Relaxed surfaces of Cs3AlGa2Te6 (I4/mcm)

Miller indices refer to the conventional cell with roughly a = 9.1 Å, c = 21.4 Å. A slab's termination, or an adsorbate's site, needn't be the most stable one. Unless it was free, the lattice is the bulk crystal's, which may come from another functional.

A (110) slab (4 Al, 12 Cs, 8 Ga and 24 Te atoms), relaxed in r2SCAN+rVV10:
48
Lattice="12.4684 0 0 -5.9065 10.9806 0 0 0 29.1718" pbc="T T F"
Cs 10.94 0.915 8.429
Cs 4.81 4.575 8.429
Cs -1.313 8.235 8.403
Te 4.706 0.914 9.42
Te -1.425 4.576 9.42
Te 4.921 8.235 9.429
Al 6.234 0.001 11.397
Te 8.761 0.786 11.39
Te 0.646 1.049 11.388
Ga 3.176 1.837 11.404
Ga 0.105 3.653 11.404
Te 2.635 4.441 11.388
Te 6.988 4.704 11.39
Al -2.953 5.489 11.397
Ga 6.457 7.313 11.405
Te -3.48 8.096 11.381
Te 0.854 8.375 11.381
Ga 3.385 9.158 11.405
Te 4.709 0.914 13.371
Te -1.428 4.576 13.371
Te 4.921 8.235 13.37
Cs 10.936 0.917 14.575
Cs 7.875 2.745 14.604
Cs 4.814 4.574 14.575
Cs 1.748 6.407 14.597
Cs -1.313 8.235 14.567
Cs -4.374 10.064 14.597
Te 1.64 2.745 15.802
Te 7.99 6.404 15.801
Te 1.853 10.067 15.801
Ga 3.176 1.823 17.767
Te 5.708 2.605 17.791
Te 10.042 2.885 17.791
Ga 0.105 3.668 17.767
Al -2.954 5.492 17.775
Te -0.426 6.276 17.782
Te 3.927 6.539 17.783
Ga 6.457 7.327 17.768
Ga 3.386 9.144 17.768
Te 5.915 9.932 17.783
Te -2.199 10.195 17.782
Al 0.328 10.979 17.775
Te 1.64 2.745 19.742
Te 7.987 6.404 19.752
Te 1.856 10.067 19.752
Cs 1.752 6.405 20.743
Cs -4.378 10.066 20.743
Cs 7.875 2.745 20.769

A (101) slab (4 Al, 12 Cs, 8 Ga and 24 Te atoms), relaxed in r2SCAN+rVV10:
48
Lattice="9.0452 0 0 -4.5226 11.6192 0 0 0 32.8346" pbc="T T F"
Cs 4.229 10.479 7.776
Te 5.78 4.009 8.117
Te 0.806 11.122 9
Ga 4.892 1.907 9.279
Te 3.131 7.235 9.547
Cs -0.003 4.549 9.966
Al 4.497 5.075 10.173
Te 3.147 2.9 10.904
Te -3.154 10.436 11.049
Cs -0.01 8.162 11.455
Ga 4.495 8.262 11.611
Te 5.948 6.084 12.131
Te 7.624 2.074 12.371
Cs 0.001 11.496 12.887
Ga 4.469 11.517 12.997
Te 3.067 9.321 13.579
Te 1.371 5.35 13.7
Al -0.022 3.178 14.338
Cs 4.55 3.158 14.387
Te 1.389 1.001 14.935
Te -1.385 8.65 15.12
Ga 0.008 6.464 15.707
Cs 4.503 6.461 15.707
Te -1.391 4.29 16.326
Te 5.914 0.288 16.508
Ga -0.008 9.733 17.127
Cs 4.542 9.736 17.128
Te 1.385 7.547 17.714
Te 3.134 3.577 17.9
Cs -0.028 1.42 18.448
Al 4.544 1.4 18.497
Te -1.371 10.847 19.134
Te 5.978 6.876 19.256
Ga 4.576 4.68 19.837
Cs -0.001 4.701 19.948
Te 5.944 2.504 20.464
Te 3.097 10.113 20.704
Ga 4.55 7.935 21.224
Cs 0.01 8.035 21.379
Te 3.154 5.761 21.786
Te 1.375 1.678 21.931
Al 4.548 11.122 22.661
Cs 4.526 0.028 22.868
Te -3.131 8.962 23.288
Ga -0.37 2.671 23.555
Te -0.806 5.075 23.835
Te 7.788 0.569 24.718
Cs 4.816 5.718 25.059

A (103) slab (4 Al, 12 Cs, 8 Ga and 24 Te atoms), relaxed in r2SCAN+rVV10:
48
Lattice="9.0452 0 0 -4.5226 17.2811 0 0 0 25.8633" pbc="T T F"
Te 1.122 4.784 8.003
Te 5.643 10.546 7.978
Te 1.082 16.314 7.955
Cs -0.087 0.908 8.175
Cs 4.463 6.666 8.151
Cs -0.074 12.439 8.188
Ga 4.878 0.963 9.276
Te 5.916 3.313 9.34
Al 0.4 6.73 9.313
Te 1.411 9.089 9.344
Ga 4.901 12.477 9.292
Te -3.124 14.833 9.371
Te 3.068 1.115 11.114
Te -1.448 6.872 11.106
Te 3.085 12.634 11.121
Cs 0.015 3.288 11.414
Cs 4.554 9.063 11.41
Cs 0.042 14.831 11.413
Al 4.483 3.339 11.574
Ga -0.026 9.096 11.59
Ga 4.502 14.855 11.621
Te 3.122 5.556 12
Te -1.38 11.314 12.026
Te 3.146 17.074 12.053
Te 5.899 3.286 13.81
Te 1.38 9.045 13.837
Te -3.122 14.803 13.864
Ga 4.543 5.505 14.243
Ga 0.026 11.263 14.274
Al 4.562 17.021 14.289
Cs -0.042 5.528 14.45
Cs -0.015 17.071 14.449
Cs 4.491 11.296 14.454
Te 1.454 1.963 14.749
Te 5.96 7.725 14.742
Te 1.448 13.487 14.757
Te 3.124 5.526 16.493
Te -1.411 11.27 16.519
Te 3.129 17.046 16.523
Ga -0.355 2.115 16.587
Ga 4.144 7.882 16.572
Al -0.4 13.629 16.55
Cs 4.609 2.17 17.689
Cs 0.074 7.92 17.675
Cs 4.582 13.693 17.712
Te 7.963 4.046 17.908
Te 3.402 9.813 17.885
Te -1.122 15.575 17.861

A (213) slab (6 Al, 18 Cs, 12 Ga and 36 Te atoms), relaxed in r2SCAN+rVV10:
72
Lattice="12.4684 0 0 3.2809 19.9578 0 0 0 25.1809" pbc="T T F"
Cs 7.231 5.028 7.979
Cs 4.165 11.682 7.959
Cs 13.563 18.343 7.998
Te 1.576 6.04 8.549
Te 10.972 12.697 8.567
Te 7.918 19.343 8.559
Te 0.496 1.307 8.707
Te 9.898 7.972 8.67
Te 6.813 14.611 8.706
Al 2.966 1.296 8.924
Ga 12.363 7.949 8.884
Ga 9.281 14.598 8.902
Te 8.531 1.39 9.28
Te 5.48 8.034 9.254
Te 2.416 14.676 9.284
Te 4.486 3.218 9.739
Te 13.901 9.856 9.728
Te 10.828 16.497 9.741
Cs 10.679 4.397 9.809
Cs 7.61 11.039 9.815
Cs 4.547 17.683 9.805
Al 2.99 7.716 10.023
Ga 6.041 1.064 10.051
Ga 12.39 14.359 10.061
Cs 1.275 3.843 11.665
Cs 10.686 10.467 11.654
Cs 7.619 17.136 11.66
Ga 9.085 0.603 11.778
Ga 6.018 7.251 11.762
Al 2.96 13.893 11.774
Te 7.529 5.068 11.974
Te 4.46 11.708 11.968
Te 13.874 18.373 11.974
Te 6.548 0.361 12.543
Te 3.478 7.013 12.519
Te 2.198 0.263 12.625
Te 8.546 13.556 12.638
Te 12.896 13.653 12.556
Te 11.616 6.903 12.662
Te 10.634 2.209 13.213
Te 7.565 8.848 13.207
Te 4.501 15.501 13.207
Al 12.134 0.023 13.407
Ga 9.076 6.666 13.419
Ga 6.009 13.314 13.403
Cs 4.408 3.449 13.527
Cs 13.819 10.073 13.516
Cs 10.756 16.739 13.521
Ga 9.053 12.852 15.13
Ga 5.985 19.515 15.12
Al 12.104 6.2 15.158
Cs 7.484 2.878 15.366
Cs 4.415 9.519 15.372
Te 10.608 10.699 15.442
Cs 13.828 16.191 15.376
Te 7.547 17.378 15.44
Te 1.193 4.061 15.453
Te 9.614 5.882 15.926
Te 6.563 12.526 15.901
Te 3.491 19.198 15.897
Ga 2.731 5.967 16.297
Al 12.128 12.62 16.257
Ga 9.094 19.276 16.279
Te 5.196 5.945 16.51
Te 2.129 12.61 16.474
Te 11.562 19.263 16.475
Te 4.122 1.219 16.613
Te 13.518 7.877 16.632
Te 10.457 14.531 16.622
Cs 10.929 2.234 17.222
Cs 7.863 8.889 17.202
Cs 4.812 15.531 17.183

A (305) slab (10 Al, 30 Cs, 20 Ga and 60 Te atoms), relaxed in r2SCAN+rVV10 with the first 46 atoms held:
120
Lattice="9.0452 0 0 -4.5226 39.2724 0 0 0 28.5237" pbc="T T F"
Al 0 1.771 12.005
Cs 4.523 1.771 12.005
Te -3.126 38.786 12.123
Te 3.126 12.476 12.305
Cs 0 10.21 12.417
Ga 4.523 10.212 12.418
Te 3.129 7.948 12.528
Te 1.393 20.908 12.715
Ga 0 18.644 12.825
Cs 4.523 18.646 12.827
Te 1.396 16.38 12.938
Te 3.126 29.343 13.12
Cs 0 27.085 13.238
Al 4.523 27.085 13.238
Te 3.126 24.827 13.356
Te 1.396 37.79 13.538
Cs 4.523 35.523 13.649
Ga 0 35.525 13.651
Te 1.393 33.262 13.761
Te 7.652 6.949 13.948
Ga 0 4.685 14.058
Cs 4.523 4.688 14.059
Te 7.649 2.421 14.171
Te 5.919 15.384 14.353
Cs 0 13.126 14.471
Al 4.523 13.126 14.471
Te 5.919 10.868 14.588
Te -1.396 23.831 14.77
Ga 0 21.567 14.883
Cs 4.523 21.564 14.882
Te -1.393 19.303 14.993
Te -3.129 32.262 15.18
Cs 0 30.001 15.292
Ga 4.523 29.999 15.29
Te -3.126 27.735 15.404
Te 3.126 1.425 15.585
Al 0 38.439 15.703
Cs 4.523 38.439 15.703
Te -1.396 36.182 15.821
Te 1.396 9.872 16.003
Ga 0 7.608 16.116
Cs 4.523 7.606 16.114
Te 1.393 5.344 16.226
Te 3.129 18.303 16.413
Cs 0 16.042 16.524
Ga 4.523 16.04 16.523
Cs 0.163 3.806 7.972
Te 3.498 2.18 8.221
Te 3.178 6.718 8.196
Cs 4.308 12.287 8.371
Te 1.01 10.613 8.613
Te 1.318 15.153 8.621
Cs 0.181 20.734 8.803
Al 4.138 4.45 8.906
Te 3.469 19.036 9.039
Te 3.212 23.58 9.035
Cs 4.373 29.15 9.156
Ga 0.354 12.875 9.301
Te 1.337 32.05 9.425
Te 1.06 27.512 9.471
Cs -0.014 37.796 9.475
Ga 4.158 21.295 9.711
Te 7.544 1.123 9.915
Te 3.259 35.874 9.867
Al 0.393 29.78 10.146
Cs 0.023 7.259 10.222
Te 5.953 9.581 10.28
Ga 4.548 7.372 10.386
Ga 4.028 38.099 10.513
Te 6.003 5.108 10.564
Cs 4.487 15.693 10.625
Te -1.444 18.012 10.69
Al -0.041 15.808 10.807
Te -1.487 13.55 10.989
Cs 0.04 24.134 11.039
Te 5.969 26.46 11.114
Ga 4.567 24.247 11.226
Te 6.006 21.978 11.387
Cs 4.49 32.566 11.454
Te -1.424 34.92 11.502
Ga -0.033 32.703 11.615
Te 1.37 4.039 11.841
Te -1.482 30.432 11.795
Te 3.153 13.763 16.674
Te 1.491 26.646 16.723
Al 0.045 24.387 16.907
Te 1.435 22.168 17.028
Cs 4.559 24.516 17.088
Te 3.038 35.108 17.147
Ga 4.491 32.84 17.316
Te 3.082 30.634 17.422
Cs -0.037 32.966 17.477
Te 5.998 4.274 17.552
Ga 4.563 2.002 17.719
Te 1.442 39.067 17.834
Cs 0.035 2.115 17.904
Te 7.558 12.696 17.954
Ga 5.029 19.002 18.009
Al -0.037 10.442 18.138
Te 7.607 8.232 18.252
Cs 4.496 10.549 18.324
Ga -0.347 27.327 18.41
Te 6.02 16.701 18.616
Te 5.826 21.224 18.635
Al 4.912 35.753 18.798
Cs 0.03 19.295 19.036
Te -1.314 25.05 19.091
Te -0.993 29.592 19.1
Ga 4.146 4.955 19.225
Cs 4.744 27.936 19.324
Te -3.187 33.482 19.513
Te -3.464 38.02 19.476
Ga 0.342 13.378 19.648
Cs -0.155 36.369 19.779
Te 3.205 2.671 19.907
Te 3.448 7.213 19.891
Cs 0.169 5.508 20.157
Te 1.324 11.106 20.321
Te 0.961 15.644 20.351
Cs 4.299 14.015 20.509

A (102) slab (6 Al, 18 Cs, 12 Ga and 36 Te atoms), relaxed in r2SCAN+rVV10 with the first 24 atoms held:
72
Lattice="9.0452 0 0 0 28.0263 0 0 0 25.7599" pbc="T T F"
Te 5.919 10.002 11.644
Te 3.126 24.016 11.644
Cs 0 12.262 11.726
Al 4.523 12.262 11.726
Cs 0 26.275 11.726
Al 4.523 26.275 11.726
Te 3.126 0.508 11.807
Te 5.919 14.521 11.807
Te 1.393 4.356 12.79
Te 7.652 18.369 12.79
Ga 0 6.621 12.879
Cs 4.523 6.618 12.877
Ga 0 20.634 12.879
Cs 4.523 20.632 12.877
Te 1.396 8.886 12.965
Te 7.649 22.899 12.965
Te 3.126 12.719 13.94
Te 5.919 26.732 13.94
Cs 0 0.973 14.028
Ga 4.523 0.971 14.026
Cs 0 14.986 14.028
Ga 4.523 14.984 14.026
Te 5.916 3.236 14.116
Te 3.129 17.249 14.116
Cs 4.361 0.649 7.897
Cs 4.684 14.662 7.897
Te 8.007 12.995 8.013
Te 1.039 27.008 8.013
Te 1.346 3.504 8.35
Te 7.699 17.517 8.35
Al 0.379 1.192 8.867
Cs 9.027 9.26 8.907
Al 8.666 15.205 8.867
Cs 0.018 23.273 8.907
Te 3.255 7.312 9.129
Te 5.79 21.325 9.129
Te 3.023 11.808 9.589
Te 6.022 25.821 9.589
Ga 4.034 9.467 9.973
Ga 5.011 23.48 9.973
Cs 4.497 3.892 10.408
Cs 4.548 17.905 10.408
Te 7.558 1.71 10.568
Ga 9.029 3.986 10.594
Te 1.487 15.723 10.568
Ga 0.016 17.999 10.594
Te 7.637 6.203 10.671
Te 1.409 20.216 10.671
Te 7.624 7.035 15.082
Al 9.015 9.253 15.15
Te 1.421 21.049 15.082
Al 0.03 23.267 15.15
Te 7.552 11.519 15.171
Te 1.493 25.532 15.171
Cs 4.494 9.341 15.355
Cs 4.551 23.354 15.355
Ga 4.019 3.783 15.771
Ga 5.026 17.796 15.771
Te 3.025 1.438 16.168
Te 6.02 15.451 16.168
Te 3.209 5.939 16.587
Te 5.836 19.952 16.587
Cs 9.006 3.981 16.829
Cs 0.039 17.994 16.829
Ga 0.341 12.058 16.909
Ga 8.705 26.071 16.909
Te 1.325 9.742 17.388
Te 7.72 23.755 17.388
Te 8.075 0.248 17.788
Cs 4.295 12.598 17.808
Te 0.97 14.261 17.788
Cs 4.751 26.611 17.808

A (305) slab (10 Al, 30 Cs, 20 Ga and 60 Te atoms), relaxed in r2SCAN+rVV10 with the first 50 atoms held:
120
Lattice="9.0452 0 0 -4.5226 39.2724 0 0 0 30.1736" pbc="T T F"
Te 3.129 7.948 12.528
Te 1.393 20.908 12.715
Ga 0 18.644 12.825
Cs 4.523 18.646 12.827
Te 1.396 16.38 12.938
Te 3.126 29.343 13.12
Cs 0 27.085 13.238
Al 4.523 27.085 13.238
Te 3.126 24.827 13.356
Te 1.396 37.79 13.538
Cs 4.523 35.523 13.649
Ga 0 35.525 13.651
Te 1.393 33.262 13.761
Te 7.652 6.949 13.948
Ga 0 4.685 14.058
Cs 4.523 4.688 14.059
Te 7.649 2.421 14.171
Te 5.919 15.384 14.353
Cs 0 13.126 14.471
Al 4.523 13.126 14.471
Te 5.919 10.868 14.588
Te -1.396 23.831 14.77
Ga 0 21.567 14.883
Cs 4.523 21.564 14.882
Te -1.393 19.303 14.993
Te -3.129 32.262 15.18
Cs 0 30.001 15.292
Ga 4.523 29.999 15.29
Te -3.126 27.735 15.404
Te 3.126 1.425 15.585
Al 0 38.439 15.703
Cs 4.523 38.439 15.703
Te -1.396 36.182 15.821
Te 1.396 9.872 16.003
Ga 0 7.608 16.116
Cs 4.523 7.606 16.114
Te 1.393 5.344 16.226
Te 3.129 18.303 16.413
Cs 0 16.042 16.524
Ga 4.523 16.04 16.523
Te 3.126 13.776 16.636
Te 1.396 26.739 16.818
Al 0 24.481 16.936
Cs 4.523 24.481 16.936
Te 1.396 22.223 17.053
Te 3.126 35.186 17.235
Cs 0 32.919 17.347
Ga 4.523 32.921 17.348
Te 3.129 30.658 17.459
Te 5.916 4.345 17.645
Cs 0.232 3.774 7.96
Te 3.581 2.154 8.172
Te 3.207 6.688 8.199
Cs 4.34 12.25 8.348
Te 1.029 10.602 8.59
Te 1.364 15.137 8.646
Al 4.192 4.426 8.89
Ga 0.397 12.864 9.31
Cs 0.108 37.728 9.51
Te 7.644 1.113 9.948
Te 3.44 35.903 9.863
Cs 0.029 7.245 10.183
Te 5.966 9.558 10.289
Ga 4.563 7.351 10.4
Te 6.023 5.086 10.58
Te -1.372 18.073 10.62
Ga 4.175 38.121 10.566
Cs 4.539 15.653 10.675
Al -0.055 15.835 10.802
Cs -0.099 23.687 10.817
Te -1.463 13.535 10.974
Te 5.695 21.902 11.098
Te 5.961 26.479 11.088
Cs 4.499 32.254 11.156
Te -1.283 30.352 11.536
Te -1.47 34.905 11.538
Ga 5.032 24.174 11.731
Cs 4.515 1.677 11.915
Te 1.402 4.07 11.854
Al 0.053 1.813 12.057
Ga -0.508 32.585 12.15
Te -3.041 38.833 12.243
Te 3.158 12.482 12.266
Cs 0.039 10.182 12.375
Ga 4.534 10.213 12.426
Ga 4.511 2.08 17.748
Cs -0.039 2.111 17.799
Te 7.564 12.732 17.93
Te 1.365 39.084 17.907
Ga 5.031 18.98 18.023
Al -0.053 10.48 18.117
Te 7.643 8.223 18.32
Cs 4.53 10.616 18.259
Ga -0.509 27.391 18.443
Te 5.993 16.661 18.636
Te 5.806 21.213 18.638
Cs 0.023 19.311 19.018
Te -1.438 25.086 19.086
Te -1.173 29.664 19.075
Te -3.059 38.031 19.2
Cs 4.622 27.878 19.357
Al 4.578 35.73 19.371
Cs -0.016 35.912 19.498
Te 3.022 7.207 19.593
Ga 0.348 13.445 19.607
Te -3.151 33.492 19.554
Ga 4.482 4.942 19.774
Te 3.08 2.735 19.884
Cs -0.029 5.048 19.99
Te 1.401 11.18 20.226
Te 1.083 15.663 20.311
Cs 4.415 13.837 20.664
Ga 4.126 38.702 20.863
Al 4.853 7.867 21.284
Te 3.159 36.428 21.527
Te 8.016 1.691 21.583
Cs 4.706 0.043 21.826
Te 5.838 5.605 21.975
Te 5.464 10.139 22.002
Cs -0.232 8.519 22.213

A (100) slab (6 Al, 18 Cs, 12 Ga and 36 Te atoms), relaxed in r2SCAN+rVV10:
72
Lattice="9.0452 0 0 0 21.4059 0 0 0 28.218" pbc="T T F"
Te 1.348 0 8.207
Te 7.692 3.571 8.202
Te 1.353 7.132 8.202
Te 7.698 10.703 8.207
Te 1.353 14.274 8.202
Te 7.692 17.835 8.202
Cs 4.528 1.783 9.613
Ga 9.044 1.789 9.604
Al 0 5.351 9.602
Cs 4.523 5.351 9.582
Ga 0.002 8.914 9.604
Cs 4.517 8.92 9.613
Ga 0.002 12.491 9.604
Cs 4.517 12.486 9.613
Al 0 16.054 9.602
Cs 4.523 16.054 9.582
Cs 4.528 19.622 9.613
Ga 9.044 19.617 9.604
Te 7.624 0 11.006
Te 1.433 3.576 11
Te 7.612 7.127 11
Te 1.422 10.703 11.006
Te 7.612 14.279 11
Te 1.433 17.83 11
Te 3.132 0 12.71
Te 5.911 3.574 12.704
Te 3.134 7.129 12.704
Te 5.913 10.703 12.71
Te 3.134 14.277 12.704
Te 5.911 17.832 12.704
Cs 0 1.786 14.109
Ga 4.523 1.787 14.109
Cs 0 5.351 14.109
Al 4.523 5.351 14.109
Cs 0 8.917 14.109
Ga 4.523 8.916 14.109
Cs 0 12.489 14.109
Ga 4.523 12.49 14.109
Cs 0 16.054 14.109
Al 4.523 16.054 14.109
Cs 0 19.62 14.109
Ga 4.523 19.619 14.109
Te 5.913 0 15.508
Te 3.134 3.574 15.514
Te 5.911 7.129 15.514
Te 3.132 10.703 15.508
Te 5.911 14.277 15.514
Te 3.134 17.832 15.514
Te 1.422 0 17.212
Te 7.612 3.576 17.218
Te 1.433 7.127 17.218
Te 7.624 10.703 17.212
Te 1.433 14.279 17.218
Te 7.612 17.83 17.218
Ga 0.002 1.789 18.614
Cs 4.517 1.783 18.605
Al 0 5.351 18.616
Cs 4.523 5.351 18.636
Cs 4.528 8.92 18.605
Ga 9.044 8.914 18.614
Cs 4.528 12.486 18.605
Ga 9.044 12.491 18.614
Al 0 16.054 18.616
Cs 4.523 16.054 18.636
Ga 0.002 19.617 18.614
Cs 4.517 19.622 18.605
Te 7.698 0 20.011
Te 1.353 3.571 20.016
Te 7.692 7.132 20.016
Te 1.348 10.703 20.011
Te 7.692 14.274 20.016
Te 1.353 17.835 20.016

A (102) slab (6 Al, 18 Cs, 12 Ga and 36 Te atoms), relaxed in r2SCAN+rVV10 with the first 32 atoms held:
72
Lattice="9.0452 0 0 0 28.0263 0 0 0 26.9053" pbc="T T F"
Te 5.919 10.002 11.644
Te 3.126 24.016 11.644
Cs 0 12.262 11.726
Al 4.523 12.262 11.726
Cs 0 26.275 11.726
Al 4.523 26.275 11.726
Te 3.126 0.508 11.807
Te 5.919 14.521 11.807
Te 1.393 4.356 12.79
Te 7.652 18.369 12.79
Ga 0 6.621 12.879
Cs 4.523 6.618 12.877
Ga 0 20.634 12.879
Cs 4.523 20.632 12.877
Te 1.396 8.886 12.965
Te 7.649 22.899 12.965
Te 3.126 12.719 13.94
Te 5.919 26.732 13.94
Cs 0 0.973 14.028
Ga 4.523 0.971 14.026
Cs 0 14.986 14.028
Ga 4.523 14.984 14.026
Te 5.916 3.236 14.116
Te 3.129 17.249 14.116
Te 7.649 7.083 15.099
Te 1.396 21.096 15.099
Al 0 9.343 15.18
Cs 4.523 9.343 15.18
Al 0 23.356 15.18
Cs 4.523 23.356 15.18
Te 7.649 11.602 15.261
Te 1.396 25.615 15.261
Cs 4.692 14.653 7.899
Te 8.007 12.973 8.014
Te 7.702 17.497 8.352
Al 8.668 15.183 8.868
Cs 9.032 9.24 8.962
Cs 8.964 23.116 9.046
Te 5.706 21.318 9.123
Te 3.276 7.29 9.153
Te 5.962 25.87 9.531
Te 3.026 11.792 9.581
Ga 4.038 9.458 9.973
Ga 5.033 23.52 9.965
Cs 4.48 3.597 10.082
Te 7.734 1.645 10.349
Cs 4.554 17.885 10.421
Te 1.489 15.7 10.568
Ga 0.015 17.972 10.603
Te 7.565 6.175 10.724
Te 1.432 20.173 10.689
Ga 8.536 3.819 11.13
Ga 5.031 17.786 15.776
Te 3.09 1.432 16.216
Te 6.003 15.43 16.182
Ga 4.507 3.632 16.302
Te 3.034 5.905 16.337
Cs 9.013 3.72 16.484
Te 5.834 19.959 16.556
Cs 0.042 18.007 16.823
Ga 0.485 12.147 16.932
Ga 8.534 26.111 16.94
Te 1.497 9.813 17.324
Te 7.606 23.761 17.374
Te 7.862 0.286 17.782
Te 1.247 14.315 17.752
Cs 4.535 12.365 17.943
Cs 4.603 26.515 17.859
Al 4.9 6.421 18.037
Te 5.866 4.107 18.553
Te 5.561 8.632 18.891
Cs 8.876 6.952 19.006

A (215) slab (8 Al, 24 Cs, 16 Ga and 48 Te atoms), relaxed in r2SCAN+rVV10 with the first 38 atoms held:
96
Lattice="17.8631 0 0 -6.4128 16.6724 0 0 0 28.6262" pbc="T T F"
Al 8.932 6.134 12.108
Cs -3.206 14.47 12.108
Te 6.452 7.079 12.248
Te 2.41 1.556 12.465
Ga -0.074 2.505 12.6
Cs 5.649 10.842 12.598
Te 10.863 14.441 12.811
Te 9.29 3.615 12.875
Cs 14.504 7.214 13.088
Ga 2.364 15.552 13.086
Te -0.12 16.5 13.221
Te -4.162 10.977 13.438
Cs 5.496 3.586 13.578
Al 11.222 11.922 13.578
Te 10.704 7.189 13.783
Te 2.73 13.033 13.86
Ga 2.216 8.293 14.07
Cs 7.939 16.63 14.069
Te -0.266 9.241 14.202
Te 13.549 3.719 14.425
Ga 11.067 4.667 14.556
Cs -1.069 13.002 14.558
Te 2.579 5.771 14.843
Te 4.141 16.599 14.766
Al 2.061 1.038 15.048
Cs 7.787 9.374 15.048
Te -0.418 1.983 15.189
Te 6.99 13.132 15.405
Cs -1.221 5.746 15.539
Ga 4.506 14.081 15.541
Te 3.993 9.345 15.751
Te -3.993 15.191 15.815
Cs 7.634 2.118 16.028
Ga 13.357 10.456 16.026
Te 10.873 11.404 16.161
Te 6.831 5.881 16.378
Al 4.351 6.826 16.518
Cs 10.077 15.162 16.518
Te 2.134 2.715 8.075
Cs -0.724 5.347 8.06
Te 6.247 9.912 8.74
Cs 9.759 3.073 8.845
Ga 4.219 1.682 8.906
Te -1.499 15.896 8.993
Te -4.255 12.241 9.083
Cs -5.534 15.939 9.18
Te 9.345 6.677 9.557
Cs 3.494 12.4 9.684
Al -2.167 11.208 9.841
Te 13.321 4.901 9.933
Te 6.252 2.865 9.979
Ga 7.208 8.063 9.966
Te -1.583 8.691 9.977
Cs 12.272 8.913 10.21
Te 2.71 16.087 10.48
Al 6.655 0.31 10.661
Cs 3.264 5.202 10.778
Te -0.125 12.316 10.945
Te 16.001 1.398 10.98
Ga 15.283 3.853 10.995
Te 6.671 14.35 11.111
Cs 12.117 1.448 11.548
Te 2.61 8.834 11.506
Ga 0.186 9.773 11.652
Ga 8.783 13.284 11.775
Te -0.458 5.039 11.902
Te 9.459 10.808 11.95
Te 3.824 2.152 16.676
Te 13.741 7.921 16.725
Ga -1.913 16.348 16.852
Ga 13.097 3.187 16.974
Te 10.673 4.127 17.121
Cs 1.166 11.512 17.078
Te 0.2 15.282 17.515
Ga -2 9.107 17.631
Te -2.718 11.562 17.646
Te 13.408 0.644 17.681
Cs 10.019 7.758 17.848
Al 6.628 12.65 17.966
Te 4.161 13.545 18.146
Cs 1.011 4.047 18.416
Te 14.866 4.269 18.649
Te 7.031 10.095 18.647
Ga 6.075 4.897 18.66
Te -0.038 8.059 18.694
Al 15.45 1.752 18.785
Cs 9.789 0.56 18.942
Te 3.938 6.283 19.069
Cs 12.404 13.693 19.446
Te 17.538 0.719 19.543
Te 8.369 13.736 19.634
Ga 9.064 11.278 19.72
Cs 3.524 9.887 19.781
Te 7.036 3.048 19.886
Cs 14.007 7.613 20.567
Te 11.149 10.245 20.551

A (112) slab (4 Al, 12 Cs, 8 Ga and 24 Te atoms), relaxed in r2SCAN+rVV10 with the first 18 atoms held:
48
Lattice="12.4684 0 0 0 12.7918 0 0 0 27.3606" pbc="T T F"
Al 12.141 3.198 11.852
Al 12.141 9.594 11.852
Te 9.601 9.594 12.635
Cs 7.438 0 12.767
Cs 7.438 6.396 12.767
Te 1.199 7.619 12.764
Te 1.199 11.569 12.764
Te 5.277 9.594 12.906
Ga 2.732 3.198 13.68
Ga 2.732 9.594 13.68
Te 0.186 3.198 14.459
Cs 10.5 0 14.597
Te 4.266 1.228 14.597
Te 4.266 5.168 14.597
Cs 10.5 6.396 14.597
Te 8.346 3.198 14.735
Ga 5.8 3.198 15.514
Ga 5.8 9.594 15.514
Cs 0.974 6.468 8.83
Te 3.526 9.594 8.783
Cs 0.974 12.72 8.83
Ga 6.013 9.594 8.952
Te 7.617 7.595 9.144
Te 7.617 11.593 9.144
Te 11.618 9.594 9.264
Ga 9.105 9.594 10.037
Te 6.553 3.198 10.68
Ga 9.007 3.198 10.755
Cs 4.312 6.399 10.847
Cs 4.312 12.788 10.847
Te 10.635 1.2 10.97
Te 2.182 3.198 11.019
Te 10.635 5.196 10.97
Te 3.286 9.594 16.336
Te 7.307 7.587 16.401
Te 7.307 11.601 16.401
Cs 1.147 0.004 16.526
Cs 1.147 6.392 16.526
Al 8.916 9.594 16.589
Te 11.375 9.594 16.658
Al 8.835 3.198 17.333
Te 6.326 3.198 18.108
Te 10.307 1.19 18.22
Te 10.307 5.206 18.22
Ga 11.901 3.198 18.416
Cs 4.484 0.083 18.513
Cs 4.484 6.313 18.513
Te 1.916 3.198 18.61
